Relaxed crystal structures

Hf3Ni20Si6 (Fm-3m), relaxed in r2SCAN:
{"group": "Fm-3m", "cell": {"a": 11.151}, "sites": [["Hf", "8c", 0.25, 0.25, 0.25], ["Hf", "4a", 0, 0, 0], ["Ni", "32f", 0.3817, 0.3817, 0.3817], ["Ni", "48h", 0, 0.1759, 0.1759], ["Si", "24e", 0.2664, 0, 0]]}

Ta3Ni20B6 (Fm-3m), relaxed in r2SCAN:
{"group": "Fm-3m", "cell": {"a": 10.493}, "sites": [["Ta", "8c", 0.25, 0.25, 0.25], ["Ta", "4a", 0, 0, 0], ["Ni", "32f", 0.3842, 0.3842, 0.3842], ["Ni", "48h", 0, 0.1717, 0.1717], ["B", "24e", 0.2674, 0, 0]]}

Hf3Co8Ni12B6 (Fm-3m), relaxed in r2SCAN:
{"group": "Fm-3m", "cell": {"a": 10.565}, "sites": [["Hf", "8c", 0.25, 0.25, 0.25], ["Hf", "4a", 0, 0, 0], ["Co", "32f", 0.3869, 0.3869, 0.3869], ["Ni", "48h", 0, 0.1721, 0.1721], ["B", "24e", 0.2684, 0, 0]]}
